Relaxed structures from a DFT study of a vacancy of Al at the 180° domain wall on (10-10) in wurtzite AlN

They can include metastable forms and reference structures, such as a clean host or a free molecule. Learned potentials proposed many of the starting structures, and made any amorphous part.

The defect with the wall at one place (Al215N216, charge -3), relaxed in r2SCAN+rVV10:
431
Lattice="14.9181 0 0 0 12.4148 0 -0.0006 1.5534 24.2525" pbc="T T T"
N 2.717 2.243 0.948
Al 4.635 2.243 0.944
N 7.69 2.243 0.943
Al 9.61 2.243 0.937
N 12.659 2.243 0.944
Al 14.579 2.242 0.945
N 2.718 5.347 0.949
Al 4.636 5.347 0.946
N 7.691 5.346 0.942
Al 9.611 5.346 0.938
N 12.659 5.346 0.942
Al 14.579 5.348 0.946
N 2.717 8.448 0.949
Al 4.636 8.448 0.946
N 7.691 8.449 0.942
Al 9.611 8.45 0.938
N 12.659 8.449 0.942
Al 14.579 8.447 0.946
N 2.717 11.553 0.948
Al 4.635 11.554 0.944
N 7.69 11.553 0.943
Al 9.61 11.554 0.937
N 12.659 11.553 0.944
Al 14.579 11.554 0.944
N 0.244 0.691 1.822
Al 2.132 0.691 1.8
N 5.219 0.691 1.819
Al 7.107 0.691 1.798
N 10.19 0.691 1.815
Al 12.078 0.691 1.797
N 0.244 3.795 1.821
Al 2.132 3.794 1.8
N 5.22 3.795 1.819
Al 7.108 3.794 1.798
N 10.19 3.794 1.816
Al 12.079 3.794 1.797
N 0.244 6.898 1.824
Al 2.132 6.898 1.802
N 5.221 6.898 1.821
Al 7.108 6.898 1.798
N 10.19 6.898 1.816
Al 12.079 6.898 1.797
N 0.244 10.001 1.82
Al 2.132 10.002 1.8
N 5.22 10.001 1.818
Al 7.108 10.002 1.798
N 10.19 10.002 1.815
Al 12.079 10.002 1.797
N 2.724 0.691 3.605
Al 4.62 0.691 3.608
N 7.697 0.691 3.603
Al 9.594 0.691 3.606
N 12.667 0.691 3.604
Al 14.564 0.691 3.61
N 2.724 3.794 3.605
Al 4.62 3.794 3.608
N 7.697 3.794 3.603
Al 9.594 3.794 3.607
N 12.668 3.795 3.604
Al 14.565 3.794 3.61
N 2.724 6.898 3.606
Al 4.621 6.898 3.609
N 7.698 6.898 3.603
Al 9.594 6.898 3.607
N 12.667 6.898 3.604
Al 14.564 6.897 3.611
N 2.724 10.002 3.604
Al 4.62 10.002 3.608
N 7.697 10.002 3.603
Al 9.594 10.002 3.606
N 12.668 10.002 3.604
Al 14.565 10.002 3.608
N 0.236 2.243 4.5
Al 2.133 2.243 4.491
N 5.211 2.242 4.499
Al 7.107 2.243 4.49
N 10.182 2.243 4.499
Al 12.079 2.243 4.492
N 0.236 5.346 4.5
Al 2.133 5.346 4.491
N 5.211 5.346 4.499
Al 7.108 5.346 4.49
N 10.182 5.346 4.499
Al 12.079 5.346 4.492
Al 7.108 8.45 4.489
N 10.182 8.45 4.498
N 0.236 8.45 4.498
Al 2.133 8.45 4.489
N 5.212 8.45 4.497
Al 12.079 8.45 4.49
N 0.236 11.554 4.499
Al 2.133 11.554 4.49
N 5.211 11.554 4.498
Al 7.108 11.554 4.489
N 10.182 11.554 4.499
Al 12.079 11.554 4.491
N 2.732 2.243 6.285
Al 4.619 2.243 6.299
N 7.705 2.243 6.285
Al 9.593 2.243 6.301
N 12.675 2.243 6.287
Al 14.564 2.243 6.301
N 2.732 5.346 6.284
Al 4.62 5.346 6.298
N 7.705 5.346 6.284
Al 9.593 5.346 6.301
N 12.675 5.346 6.287
Al 14.564 5.346 6.301
N 2.734 8.45 6.281
Al 4.621 8.45 6.296
N 7.705 8.45 6.283
Al 9.593 8.45 6.3
N 12.675 8.45 6.286
Al 14.563 8.45 6.296
N 2.732 11.554 6.283
Al 4.62 11.554 6.298
N 7.705 11.554 6.284
Al 9.593 11.555 6.3
N 12.675 11.554 6.286
Al 14.564 11.554 6.3
N 0.228 0.691 7.157
Al 2.147 0.691 7.156
N 5.203 0.691 7.156
Al 7.122 0.691 7.157
N 10.174 0.691 7.161
Al 12.095 0.691 7.162
N 0.228 3.795 7.158
Al 2.147 3.794 7.157
N 5.204 3.794 7.156
Al 7.122 3.794 7.157
N 10.174 3.794 7.161
Al 12.095 3.794 7.162
N 0.23 6.9 7.152
Al 2.149 6.899 7.152
N 5.204 6.899 7.154
Al 7.124 6.898 7.154
N 10.173 6.898 7.16
Al 12.094 6.898 7.159
N 0.23 10 7.152
Al 2.149 10.001 7.152
N 5.204 10.002 7.154
Al 7.124 10.002 7.154
N 10.173 10.002 7.16
Al 12.094 10.002 7.159
Al 0.327 0.691 9.046
N 2.249 0.69 9.026
Al 5.3 0.692 9.041
N 7.221 0.691 9.029
Al 10.276 0.692 9.048
N 12.193 0.692 9.033
Al 0.327 3.794 9.046
N 2.249 3.796 9.026
Al 5.3 3.794 9.041
N 7.221 3.794 9.029
Al 10.276 3.794 9.048
N 12.193 3.794 9.033
Al 0.329 6.901 9.035
N 2.25 6.901 9.021
Al 5.302 6.9 9.038
N 7.223 6.899 9.027
Al 10.275 6.898 9.046
N 12.192 6.898 9.031
Al 0.329 10 9.035
N 2.25 10 9.021
Al 5.302 10.001 9.038
N 7.223 10.002 9.026
Al 10.275 10.003 9.046
N 12.192 10.002 9.031
Al 2.823 2.243 9.904
N 4.713 2.243 9.896
Al 7.801 2.243 9.905
N 9.688 2.243 9.907
Al 12.778 2.243 9.914
N 14.663 2.243 9.9
Al 2.829 5.349 9.896
N 4.718 5.35 9.893
Al 7.802 5.346 9.901
N 9.688 5.347 9.905
Al 12.775 5.346 9.908
N 14.662 5.355 9.887
Al 2.829 8.45 9.897
N 4.718 8.45 9.898
Al 7.802 8.45 9.9
N 9.689 8.45 9.905
Al 12.774 8.45 9.904
N 14.662 8.45 9.896
N 14.662 11.546 9.887
Al 2.829 11.552 9.895
N 4.718 11.551 9.893
Al 7.802 11.554 9.901
N 9.688 11.554 9.905
Al 12.775 11.555 9.908
Al 0.33 2.243 11.727
N 2.233 2.243 11.686
Al 5.303 2.243 11.705
N 7.2 2.243 11.689
Al 10.29 2.243 11.717
N 12.182 2.243 11.698
Al 5.309 5.349 11.699
N 7.205 5.35 11.687
Al 10.288 5.343 11.714
N 12.178 5.346 11.693
Al 0.342 5.355 11.695
N 2.239 5.356 11.677
Al 0.34 8.45 11.704
N 2.237 8.45 11.683
Al 5.312 8.45 11.704
N 7.207 8.45 11.688
Al 10.287 8.45 11.711
N 12.179 8.45 11.691
Al 0.342 11.546 11.695
N 2.239 11.545 11.677
Al 5.309 11.552 11.699
N 7.205 11.551 11.687
Al 10.288 11.558 11.714
N 12.178 11.555 11.693
N 14.67 3.825 12.55
N 14.67 13.075 12.55
Al 2.81 3.798 12.594
N 4.715 3.804 12.566
Al 7.788 3.794 12.596
N 9.682 3.794 12.586
Al 12.78 3.792 12.619
Al 2.818 6.898 12.592
N 4.72 6.901 12.582
Al 7.791 6.898 12.595
N 9.689 6.899 12.589
Al 12.768 6.896 12.599
N 14.666 6.905 12.578
Al 2.818 10.003 12.592
N 4.72 10 12.582
Al 7.791 10.003 12.595
N 9.689 10.002 12.589
Al 12.768 10.005 12.599
N 14.666 9.996 12.578
Al 2.81 13.103 12.594
N 4.715 13.097 12.566
Al 7.788 13.107 12.596
N 9.682 13.107 12.586
Al 12.78 13.109 12.619
Al 0.323 3.771 14.404
N 2.233 3.81 14.363
Al 5.297 3.796 14.375
N 7.195 3.806 14.371
Al 10.266 3.788 14.4
N 12.143 3.804 14.383
Al 0.331 6.891 14.388
N 2.234 6.901 14.372
Al 5.299 6.897 14.387
N 7.197 6.904 14.376
Al 10.28 6.895 14.395
N 12.172 6.902 14.379
Al 0.331 10.011 14.388
N 2.234 10 14.372
Al 5.299 10.004 14.387
N 7.197 9.998 14.376
Al 10.28 10.007 14.395
N 12.172 10 14.379
Al 0.323 13.13 14.404
N 2.233 13.091 14.363
Al 5.297 13.105 14.375
N 7.195 13.095 14.371
Al 10.266 13.113 14.4
N 12.143 13.097 14.383
N 14.607 2.243 15.062
N 4.731 2.243 15.196
Al 2.788 2.243 15.282
Al 7.733 2.243 15.303
N 9.642 2.243 15.283
Al 12.825 2.243 15.298
Al 2.808 5.338 15.284
Al 7.78 5.347 15.281
Al 12.762 5.334 15.289
N 4.716 5.351 15.274
N 9.669 5.351 15.276
N 14.656 5.359 15.266
Al 2.814 8.451 15.278
N 4.716 8.451 15.273
Al 7.788 8.451 15.281
N 9.683 8.451 15.278
Al 12.768 8.451 15.284
N 14.665 8.451 15.263
N 14.656 11.543 15.266
Al 2.808 11.564 15.284
N 4.716 11.55 15.274
Al 7.78 11.554 15.281
N 9.669 11.55 15.276
Al 12.762 11.567 15.289
N 2.656 2.243 17.069
Al 5.053 2.243 17.072
N 7.102 2.243 17.071
Al 10.274 2.243 17.073
N 12.149 2.243 17.07
Al 0.32 5.311 17.084
Al 10.266 5.335 17.074
N 12.144 5.349 17.064
N 2.233 5.362 17.064
Al 5.296 5.355 17.078
N 7.195 5.359 17.066
Al 0.336 8.451 17.064
N 2.238 8.451 17.064
Al 5.297 8.451 17.073
N 7.197 8.451 17.07
Al 10.283 8.451 17.075
N 12.172 8.451 17.071
N 2.233 11.539 17.064
Al 5.296 11.547 17.078
N 7.195 11.543 17.066
Al 0.32 11.59 17.084
Al 10.266 11.566 17.074
N 12.144 11.553 17.064
Al 2.788 3.791 17.964
Al 7.734 3.776 17.954
N 9.643 3.791 17.966
Al 12.828 3.779 17.955
N 4.731 3.862 18.01
Al 2.809 6.895 17.959
N 4.713 6.912 17.972
Al 7.788 6.897 17.963
N 9.68 6.901 17.97
Al 12.781 6.882 17.953
N 14.67 6.928 17.955
Al 2.809 10.007 17.959
N 4.713 9.989 17.972
Al 7.788 10.004 17.964
N 9.68 10.001 17.97
Al 12.781 10.02 17.953
N 14.67 9.974 17.955
N 4.731 13.039 18.01
Al 2.788 13.11 17.964
Al 7.734 13.126 17.954
N 9.643 13.11 17.966
Al 12.828 13.123 17.955
N 14.611 3.964 18.071
N 14.611 12.937 18.071
Al 0.322 3.79 19.728
Al 10.267 3.791 19.746
Al 0.323 6.884 19.745
Al 0.323 10.018 19.745
Al 0.322 13.112 19.728
Al 10.267 13.111 19.746
N 2.235 3.8 19.784
Al 5.297 3.805 19.767
N 7.197 3.798 19.776
N 12.146 3.79 19.769
N 2.232 6.899 19.763
Al 5.295 6.898 19.759
N 7.198 6.901 19.763
Al 10.287 6.895 19.753
N 12.182 6.896 19.758
N 2.232 10.002 19.763
Al 5.295 10.003 19.759
N 7.198 10.001 19.763
Al 10.287 10.007 19.753
N 12.182 10.006 19.758
N 2.235 13.102 19.784
Al 5.297 13.097 19.767
N 7.197 13.104 19.776
N 12.146 13.112 19.769
Al 2.816 2.244 20.637
Al 7.787 2.244 20.646
Al 12.769 2.244 20.63
Al 2.815 5.344 20.648
Al 7.794 5.347 20.643
Al 12.787 5.33 20.628
Al 2.815 8.451 20.642
Al 7.798 8.451 20.641
Al 12.781 8.451 20.633
Al 2.815 11.558 20.648
Al 7.794 11.555 20.643
Al 12.787 11.572 20.628
N 4.719 2.244 20.668
N 9.673 2.244 20.663
N 14.659 2.244 20.68
N 4.716 5.359 20.679
N 9.685 5.351 20.658
N 14.673 5.361 20.702
N 4.716 8.451 20.666
N 9.694 8.451 20.656
N 14.672 8.451 20.659
N 4.716 11.543 20.679
N 14.673 11.541 20.702
N 9.685 11.551 20.658
Al 0.34 2.244 22.444
Al 10.288 2.244 22.441
Al 10.291 5.346 22.442
N 12.175 5.348 22.448
Al 0.341 8.451 22.445
N 7.202 8.451 22.447
Al 10.292 8.451 22.444
N 12.179 8.451 22.445
Al 10.291 11.556 22.442
N 12.175 11.555 22.448
N 2.232 2.244 22.459
Al 5.308 2.244 22.451
N 7.196 2.244 22.456
N 12.172 2.244 22.454
N 7.2 5.35 22.453
Al 0.344 5.35 22.461
N 2.234 5.351 22.464
Al 5.311 5.351 22.456
N 2.232 8.451 22.453
Al 5.312 8.451 22.451
Al 0.344 11.552 22.461
N 2.234 11.551 22.464
Al 5.311 11.552 22.456
N 7.2 11.553 22.453
Al 2.812 3.795 23.31
N 4.735 3.797 23.33
Al 7.785 3.796 23.306
N 9.704 3.796 23.32
Al 12.765 3.795 23.302
N 14.684 3.795 23.336
Al 2.815 6.901 23.312
N 4.737 6.903 23.333
Al 7.789 6.9 23.306
N 9.708 6.9 23.32
Al 12.767 6.897 23.302
N 14.685 6.906 23.337
Al 2.815 10.001 23.312
N 4.737 9.999 23.333
Al 7.789 10.003 23.306
N 9.708 10.002 23.32
Al 12.767 10.005 23.302
N 14.685 9.997 23.337
Al 2.812 13.108 23.31
N 4.735 13.106 23.33
Al 7.785 13.107 23.306
N 9.704 13.106 23.32
Al 12.765 13.107 23.302
N 14.684 13.107 23.336

The defect with the wall at one place (Al215N216, charge -3), relaxed in r2SCAN+rVV10:
431
Lattice="14.9181 0 0 0 12.4148 0 -0.0006 1.5534 24.2525" pbc="T T T"
N 2.718 2.242 0.94
N 7.688 2.243 0.935
Al 9.608 2.244 0.947
N 12.66 2.245 0.93
Al 14.581 2.245 0.944
N 2.718 5.346 0.94
N 7.688 5.346 0.935
Al 9.608 5.345 0.947
N 12.66 5.344 0.93
Al 14.581 5.344 0.944
N 12.661 8.449 0.935
N 2.717 8.451 0.942
N 7.69 8.45 0.938
Al 9.611 8.45 0.95
N 2.717 11.553 0.942
N 7.69 11.553 0.938
Al 9.611 11.553 0.95
N 12.661 11.555 0.935
Al 4.636 2.242 0.955
Al 4.636 5.347 0.955
Al 4.635 8.451 0.957
Al 14.583 8.45 0.955
Al 4.635 11.553 0.957
Al 14.583 11.553 0.955
N 0.249 0.699 1.796
Al 2.135 0.69 1.817
N 5.222 0.691 1.814
Al 7.109 0.691 1.81
N 10.193 0.694 1.801
Al 12.081 0.693 1.804
N 0.248 3.794 1.805
Al 2.136 3.794 1.813
N 5.221 3.794 1.814
Al 7.108 3.794 1.809
N 10.192 3.794 1.807
Al 12.081 3.794 1.806
N 0.249 6.89 1.796
Al 2.135 6.899 1.817
N 5.222 6.898 1.814
Al 7.109 6.898 1.81
N 10.193 6.895 1.801
Al 12.082 6.896 1.804
N 0.247 10.002 1.809
Al 2.132 10.002 1.823
N 5.222 10.002 1.816
Al 7.11 10.002 1.814
N 10.197 10.002 1.805
Al 12.088 10.002 1.813
N 2.732 0.691 3.602
Al 4.622 0.687 3.623
N 7.705 0.694 3.595
Al 9.601 0.693 3.608
N 12.671 0.7 3.586
Al 14.569 0.699 3.604
N 2.731 3.794 3.6
Al 4.623 3.794 3.62
N 7.703 3.794 3.597
Al 9.598 3.794 3.613
N 12.673 3.794 3.592
Al 14.57 3.794 3.612
N 2.732 6.898 3.602
Al 4.622 6.902 3.623
N 7.705 6.895 3.595
Al 9.601 6.896 3.608
N 12.671 6.889 3.586
Al 14.569 6.89 3.604
N 2.728 10.002 3.607
Al 4.62 10.002 3.625
N 7.71 10.002 3.598
Al 9.608 10.002 3.614
N 12.677 10.002 3.595
Al 14.581 10.002 3.636
N 0.244 2.249 4.487
Al 2.142 2.24 4.508
N 5.221 2.243 4.498
Al 7.119 2.242 4.503
N 10.19 2.245 4.49
Al 12.092 2.242 4.501
N 0.244 5.34 4.487
Al 2.142 5.349 4.508
N 5.221 5.346 4.498
Al 7.119 5.347 4.503
N 10.19 5.344 4.491
Al 12.092 5.347 4.501
N 0.24 8.419 4.459
N 10.195 8.441 4.475
Al 12.1 8.447 4.503
Al 2.13 8.453 4.528
N 5.228 8.451 4.495
Al 7.122 8.451 4.505
N 0.24 11.584 4.459
Al 2.13 11.551 4.528
N 5.228 11.553 4.495
Al 7.122 11.553 4.505
N 10.195 11.563 4.475
Al 12.1 11.557 4.503
N 2.738 2.246 6.288
Al 4.63 2.239 6.304
N 7.713 2.248 6.285
Al 9.611 2.241 6.296
N 12.676 2.245 6.281
Al 14.579 2.235 6.297
N 2.738 5.344 6.288
N 7.713 5.342 6.285
Al 9.611 5.348 6.296
N 12.676 5.344 6.281
Al 4.63 5.351 6.304
Al 14.579 5.354 6.297
N 2.767 8.441 6.292
N 7.714 8.439 6.28
Al 9.612 8.449 6.283
N 12.677 8.435 6.272
Al 4.644 8.457 6.309
Al 14.588 8.474 6.313
Al 4.644 11.547 6.309
Al 14.588 11.53 6.313
N 2.767 11.563 6.292
N 7.714 11.565 6.28
Al 9.612 11.555 6.283
N 12.677 11.569 6.272
N 0.303 10.002 6.97
N 10.179 10.002 7.104
N 0.254 0.703 7.175
Al 2.148 0.678 7.198
N 5.241 0.695 7.185
Al 7.13 0.692 7.189
N 10.194 0.695 7.183
Al 12.101 0.682 7.193
N 0.245 3.795 7.172
Al 2.142 3.795 7.193
N 5.226 3.795 7.187
Al 7.122 3.795 7.19
N 10.194 3.795 7.182
Al 12.096 3.795 7.187
N 0.254 6.887 7.175
Al 2.148 6.911 7.198
N 5.241 6.894 7.185
Al 7.13 6.898 7.189
N 10.194 6.894 7.183
Al 12.101 6.908 7.193
Al 2.085 10.002 7.207
N 5.268 10.002 7.192
Al 7.177 10.002 7.212
Al 12.121 10.002 7.19
N 2.766 0.693 8.973
Al 4.644 0.679 8.983
N 7.715 0.703 8.975
Al 9.613 0.699 8.987
N 12.677 0.707 8.973
Al 14.59 0.655 8.993
N 2.737 3.795 8.98
Al 4.627 3.795 8.984
N 7.712 3.795 8.979
Al 9.613 3.795 8.982
N 12.672 3.795 8.973
Al 14.574 3.795 8.973
N 2.766 6.897 8.973
Al 4.644 6.91 8.983
N 7.715 6.887 8.975
Al 9.613 6.891 8.987
N 12.677 6.883 8.973
Al 14.59 6.934 8.993
N 2.761 10.002 8.979
Al 4.637 10.002 8.982
N 7.809 10.002 8.98
Al 9.861 10.002 8.981
N 12.247 10.002 8.979
Al 2.129 2.226 9.861
N 5.229 2.245 9.879
Al 7.122 2.241 9.873
Al 12.101 2.239 9.868
N 0.24 2.272 9.864
N 10.196 2.256 9.881
N 0.24 5.318 9.864
N 5.229 5.345 9.879
Al 7.122 5.348 9.873
N 10.196 5.333 9.881
Al 2.129 5.364 9.861
Al 12.101 5.351 9.868
N 10.178 8.382 9.92
Al 2.082 8.467 9.864
N 5.267 8.454 9.875
Al 7.176 8.47 9.863
Al 12.121 8.454 9.873
Al 2.082 11.537 9.864
Al 7.176 11.534 9.863
N 5.267 11.55 9.875
N 10.178 11.622 9.919
Al 12.121 11.551 9.873
N 0.299 8.281 9.98
N 0.299 11.724 9.98
Al 14.588 8.456 11.637
Al 14.588 11.549 11.637
N 2.728 2.24 11.668
Al 4.623 2.239 11.662
N 7.712 2.245 11.672
Al 9.614 2.243 11.668
N 12.678 2.244 11.672
Al 14.587 2.228 11.654
N 2.728 5.35 11.668
N 7.712 5.345 11.672
Al 9.614 5.347 11.668
N 12.678 5.347 11.672
Al 4.623 5.351 11.662
Al 14.587 5.362 11.654
N 7.713 8.448 11.686
Al 9.612 8.441 11.676
N 12.675 8.446 11.693
N 2.764 8.456 11.678
Al 4.643 8.456 11.655
N 2.764 11.549 11.678
Al 4.643 11.549 11.655
N 7.713 11.557 11.685
Al 9.612 11.564 11.676
N 12.675 11.559 11.693
Al 2.128 3.795 12.542
Al 2.123 6.916 12.537
Al 2.14 10.002 12.539
Al 12.094 10.002 12.547
Al 2.123 13.089 12.537
N 0.238 3.795 12.568
N 5.216 3.795 12.565
Al 7.111 3.795 12.55
N 10.194 3.795 12.575
Al 12.094 3.795 12.551
N 0.237 6.885 12.612
N 5.225 6.894 12.567
Al 7.116 6.899 12.552
N 10.193 6.887 12.588
Al 12.095 6.902 12.557
N 0.251 10.002 12.589
N 5.236 10.002 12.572
Al 7.123 10.002 12.556
N 10.19 10.002 12.577
N 0.237 13.12 12.612
N 5.225 13.11 12.567
Al 7.116 13.106 12.552
N 10.193 13.118 12.588
Al 12.095 13.103 12.557
N 2.731 3.795 14.354
Al 4.617 3.795 14.353
N 7.707 3.795 14.357
Al 9.597 3.795 14.36
N 12.678 3.795 14.362
Al 14.569 3.795 14.354
N 2.735 6.899 14.357
Al 4.618 6.901 14.351
N 7.71 6.897 14.362
Al 9.599 6.896 14.366
N 12.675 6.895 14.373
Al 14.565 6.896 14.37
N 2.738 10.003 14.363
Al 4.622 10.003 14.35
N 7.714 10.003 14.366
Al 9.602 10.003 14.36
N 12.678 10.003 14.368
Al 14.57 10.003 14.353
N 2.735 13.106 14.357
Al 4.618 13.104 14.351
N 7.71 13.108 14.362
Al 9.599 13.109 14.366
N 12.675 13.11 14.373
Al 14.565 13.109 14.37
N 0.225 2.25 15.246
Al 2.143 2.241 15.211
N 5.202 2.244 15.229
Al 7.121 2.244 15.215
N 10.173 2.247 15.242
Al 12.095 2.245 15.222
N 0.225 5.341 15.246
Al 2.143 5.349 15.211
N 5.202 5.346 15.229
Al 7.121 5.347 15.215
N 10.173 5.343 15.242
Al 12.095 5.345 15.222
N 5.206 8.45 15.229
N 10.174 8.45 15.239
N 0.226 8.451 15.245
Al 2.145 8.451 15.211
Al 7.124 8.451 15.215
Al 12.097 8.452 15.219
N 0.226 11.554 15.245
Al 2.145 11.554 15.211
N 5.206 11.555 15.23
Al 7.124 11.555 15.215
N 10.174 11.556 15.239
Al 12.097 11.554 15.219
Al 0.331 2.245 17.108
N 2.251 2.244 17.104
Al 5.299 2.243 17.099
N 7.219 2.244 17.103
Al 10.274 2.245 17.108
N 12.193 2.245 17.111
Al 0.331 5.345 17.108
N 2.251 5.347 17.104
Al 5.299 5.347 17.099
N 7.219 5.347 17.103
Al 10.274 5.346 17.108
N 12.193 5.346 17.111
Al 0.331 8.452 17.106
N 2.251 8.451 17.105
Al 5.3 8.451 17.099
N 7.22 8.451 17.105
Al 10.275 8.451 17.105
N 12.193 8.451 17.11
Al 0.331 11.554 17.106
N 2.251 11.555 17.105
Al 5.3 11.555 17.099
N 7.22 11.555 17.105
Al 10.275 11.555 17.106
N 12.193 11.555 17.11
Al 2.832 3.795 17.959
N 4.72 3.795 17.977
Al 7.802 3.795 17.96
N 9.689 3.795 17.982
Al 12.778 3.795 17.964
N 14.666 3.795 17.986
Al 2.831 6.899 17.959
N 4.72 6.899 17.977
Al 7.802 6.899 17.959
N 9.69 6.899 17.98
Al 12.778 6.899 17.961
N 14.666 6.898 17.982
Al 2.832 10.003 17.958
N 4.72 10.003 17.977
Al 7.803 10.003 17.959
N 9.691 10.003 17.98
Al 12.778 10.003 17.962
N 14.666 10.003 17.984
Al 2.831 13.106 17.959
N 4.72 13.107 17.977
Al 7.802 13.107 17.96
N 9.69 13.107 17.98
Al 12.778 13.106 17.962
N 14.666 13.107 17.983
Al 0.346 3.795 19.772
N 2.242 3.795 19.766
Al 5.316 3.795 19.768
N 7.212 3.795 19.765
Al 10.289 3.795 19.771
N 12.185 3.795 19.767
Al 0.345 6.9 19.77
N 2.242 6.899 19.765
Al 5.316 6.899 19.768
N 7.212 6.899 19.764
Al 10.289 6.899 19.769
N 12.186 6.899 19.766
Al 0.346 10.003 19.771
N 2.242 10.003 19.766
Al 5.316 10.003 19.768
N 7.213 10.003 19.764
Al 10.29 10.003 19.77
N 12.186 10.003 19.767
Al 0.345 13.106 19.771
N 2.242 13.107 19.766
Al 5.316 13.106 19.768
N 7.212 13.107 19.764
Al 10.29 13.106 19.77
N 12.186 13.107 19.767
Al 2.831 2.243 20.653
N 4.727 2.243 20.661
Al 7.802 2.243 20.651
N 9.698 2.243 20.66
Al 12.777 2.243 20.653
N 14.674 2.243 20.662
Al 2.831 5.348 20.652
N 4.728 5.347 20.66
Al 7.802 5.347 20.65
N 9.698 5.348 20.659
Al 12.777 5.348 20.651
N 14.673 5.348 20.659
Al 2.831 8.451 20.653
N 4.728 8.451 20.66
Al 7.802 8.451 20.651
N 9.699 8.451 20.66
Al 12.777 8.451 20.652
N 14.674 8.451 20.661
Al 2.831 11.555 20.653
N 4.728 11.555 20.661
Al 7.802 11.555 20.652
N 9.699 11.555 20.66
Al 12.777 11.555 20.653
N 14.674 11.555 20.662
N 2.234 2.244 22.448
N 7.204 2.243 22.446
N 12.177 2.243 22.446
N 2.235 5.348 22.447
N 7.204 5.348 22.445
N 12.176 5.348 22.443
N 2.234 8.451 22.448
N 7.205 8.452 22.445
N 12.177 8.452 22.445
N 2.234 11.555 22.448
N 7.205 11.555 22.446
N 12.178 11.555 22.446
Al 0.346 2.243 22.462
Al 5.316 2.243 22.462
Al 10.29 2.243 22.46
Al 0.346 5.348 22.458
Al 5.317 5.348 22.461
Al 10.289 5.348 22.458
Al 0.346 8.452 22.461
Al 5.316 8.452 22.462
Al 10.29 8.452 22.459
Al 0.346 11.555 22.463
Al 5.316 11.555 22.463
Al 10.291 11.555 22.46
Al 2.816 3.795 23.321
N 4.736 3.796 23.322
Al 7.786 3.796 23.316
N 9.706 3.796 23.316
Al 12.761 3.796 23.313
N 14.68 3.797 23.313
Al 2.816 6.9 23.321
N 4.736 6.899 23.321
Al 7.786 6.899 23.316
N 9.706 6.899 23.316
Al 12.761 6.899 23.313
N 14.68 6.898 23.313
Al 2.815 10.004 23.323
N 4.735 10.003 23.323
Al 7.787 10.003 23.318
N 9.706 10.003 23.317
Al 12.763 10.003 23.318
N 14.681 10.003 23.319
Al 2.815 13.106 23.323
N 4.735 13.107 23.323
Al 7.787 13.106 23.318
N 9.706 13.107 23.318
Al 12.763 13.106 23.318
N 14.681 13.107 23.32
